Relaxed structures: Be4SeTe3

In Be4SeTe3, one Se atom in 8 was replaced by P or As. All runs used one cell of 64 atoms, in which the atoms and the lattice relaxed.

Be4SeTe3 (P-4m2), relaxed in PBEsol (our DFT code):
{"group": "P-4m2", "cell": {"a": 3.886, "c": 10.952}, "sites": [["Be", "2g", 0, 0.5, 0.39], ["Be", "2g", 0, 0.5, 0.8701], ["Se", "1d", 0, 0, 0.5], ["Te", "1a", 0, 0, 0], ["Te", "2f", 0.5, 0.5, 0.2595]]}

Be4SeTe3 (P-4m2), relaxed in BEEF-vdW (VASP):
{"group": "P-4m2", "cell": {"a": 3.942, "c": 11.116}, "sites": [["Be", "2g", 0, 0.5, 0.3894], ["Be", "2g", 0, 0.5, 0.8702], ["Se", "1d", 0, 0, 0.5], ["Te", "1a", 0, 0, 0], ["Te", "2f", 0.5, 0.5, 0.2593]]}

P substituting for Se in Be4SeTe3 (P-4m2), 1 in 8, relaxed in r2SCAN (our DFT code):
{"group": "I-42m", "cell": {"a": 11.056, "c": 22.117}, "sites": [["Be", "8i", 0.1171, 0.1171, 0.0519], ["Be", "8i", 0.1249, 0.1249, 0.3152], ["Be", "8i", 0.1254, 0.1254, 0.8155], ["Be", "8i", 0.1258, 0.1258, 0.5546], ["Be", "16j", 0.1243, 0.3744, 0.1848], ["Be", "16j", 0.1252, 0.374, 0.9451], ["P", "2a", 0, 0, 0], ["Se", "2b", 0, 0, 0.5], ["Se", "4c", 0, 0.5, 0], ["Se", "8i", 0.2495, 0.2495, 0.0001], ["Te", "4d", 0, 0.5, 0.25], ["Te", "4e", 0, 0, 0.2499], ["Te", "8i", 0.2497, 0.2497, 0.2499], ["Te", "16j", 0.0002, 0.2491, 0.12], ["Te", "16j", 0.0003, 0.2502, 0.6203]]}

P substituting for Se in Be4SeTe3 (P-4m2), 1 in 8, relaxed in PBEsol (our DFT code):
{"group": "I-42m", "cell": {"a": 10.959, "c": 21.921}, "sites": [["Be", "8i", 0.1178, 0.1178, 0.0518], ["Be", "8i", 0.1249, 0.1249, 0.3152], ["Be", "8i", 0.1253, 0.1253, 0.8155], ["Be", "8i", 0.1257, 0.1257, 0.5545], ["Be", "16j", 0.1243, 0.3745, 0.1848], ["Be", "16j", 0.1251, 0.374, 0.9452], ["P", "2a", 0, 0, 0], ["Se", "2b", 0, 0, 0.5], ["Se", "4c", 0, 0.5, 0], ["Se", "8i", 0.2493, 0.2493, 0.0001], ["Te", "4d", 0, 0.5, 0.25], ["Te", "4e", 0, 0, 0.2499], ["Te", "8i", 0.2498, 0.2498, 0.2499], ["Te", "16j", 0.0002, 0.2502, 0.6202], ["Te", "16j", 0.0005, 0.249, 0.12]]}

P substituting for Se in Be4SeTe3 (P-4m2), 1 in 8, relaxed in BEEF-vdW (VASP):
{"group": "I-42m", "cell": {"a": 11.117, "c": 22.247}, "sites": [["Be", "8i", 0.1164, 0.1164, 0.0518], ["Be", "8i", 0.1249, 0.1249, 0.3152], ["Be", "8i", 0.1254, 0.1254, 0.8154], ["Be", "8i", 0.1259, 0.1259, 0.5547], ["Be", "16j", 0.1243, 0.3743, 0.1848], ["Be", "16j", 0.1253, 0.374, 0.9449], ["P", "2a", 0, 0, 0], ["Se", "2b", 0, 0, 0.5], ["Se", "4c", 0, 0.5, 0], ["Se", "8i", 0.2493, 0.2493, 0.0001], ["Te", "4d", 0, 0.5, 0.25], ["Te", "4e", 0, 0, 0.2499], ["Te", "8i", 0.2497, 0.2497, 0.2498], ["Te", "16j", 0.0003, 0.2502, 0.6203], ["Te", "16j", 0.0003, 0.249, 0.12]]}

As substituting for Se in Be4SeTe3 (P-4m2), 1 in 8, relaxed in r2SCAN (our DFT code):
{"group": "I-42m", "cell": {"a": 11.08, "c": 22.094}, "sites": [["As", "2a", 0, 0, 0], ["Be", "8i", 0.1226, 0.1226, 0.0529], ["Be", "8i", 0.1249, 0.1249, 0.315], ["Be", "8i", 0.125, 0.125, 0.8155], ["Be", "8i", 0.1251, 0.1251, 0.5547], ["Be", "16j", 0.1247, 0.3748, 0.1849], ["Be", "16j", 0.1251, 0.3746, 0.9449], ["Se", "2b", 0, 0, 0.5], ["Se", "4c", 0, 0.5, 0], ["Se", "8i", 0.2492, 0.2492, 0.5], ["Te", "4d", 0, 0.5, 0.25], ["Te", "4e", 0, 0, 0.2499], ["Te", "8i", 0.2499, 0.2499, 0.25], ["Te", "16j", 0.0002, 0.25, 0.6203], ["Te", "16j", 0.0004, 0.2499, 0.1202]]}

As substituting for Se in Be4SeTe3 (P-4m2), 1 in 8, relaxed in PBEsol (our DFT code):
{"group": "I-42m", "cell": {"a": 10.983, "c": 21.899}, "sites": [["As", "2a", 0, 0, 0], ["Be", "8i", 0.1231, 0.1231, 0.0529], ["Be", "8i", 0.1249, 0.1249, 0.8155], ["Be", "8i", 0.125, 0.125, 0.315], ["Be", "8i", 0.125, 0.125, 0.5547], ["Be", "16j", 0.1247, 0.3749, 0.185], ["Be", "16j", 0.125, 0.3745, 0.945], ["Se", "2b", 0, 0, 0.5], ["Se", "4c", 0, 0.5, 0], ["Se", "8i", 0.2492, 0.2492, 0.5], ["Te", "4d", 0, 0.5, 0.25], ["Te", "4e", 0, 0, 0.2499], ["Te", "8i", 0.25, 0.25, 0.75], ["Te", "16j", 0.0002, 0.25, 0.6203], ["Te", "16j", 0.0006, 0.2498, 0.1202]]}

As substituting for Se in Be4SeTe3 (P-4m2), 1 in 8, relaxed in BEEF-vdW (VASP):
{"group": "I-42m", "cell": {"a": 11.143, "c": 22.229}, "sites": [["As", "2a", 0, 0, 0], ["Be", "8i", 0.1228, 0.1228, 0.0531], ["Be", "8i", 0.1249, 0.1249, 0.3149], ["Be", "8i", 0.125, 0.125, 0.8154], ["Be", "8i", 0.125, 0.125, 0.5549], ["Be", "16j", 0.1247, 0.3748, 0.185], ["Be", "16j", 0.1251, 0.3746, 0.9447], ["Se", "2b", 0, 0, 0.5], ["Se", "4c", 0, 0.5, 0], ["Se", "8i", 0.2491, 0.2491, 0.5], ["Te", "4d", 0, 0.5, 0.25], ["Te", "4e", 0, 0, 0.2499], ["Te", "8i", 0.25, 0.25, 0.25], ["Te", "16j", 0.0002, 0.25, 0.6204], ["Te", "16j", 0.0004, 0.2498, 0.1202]]}
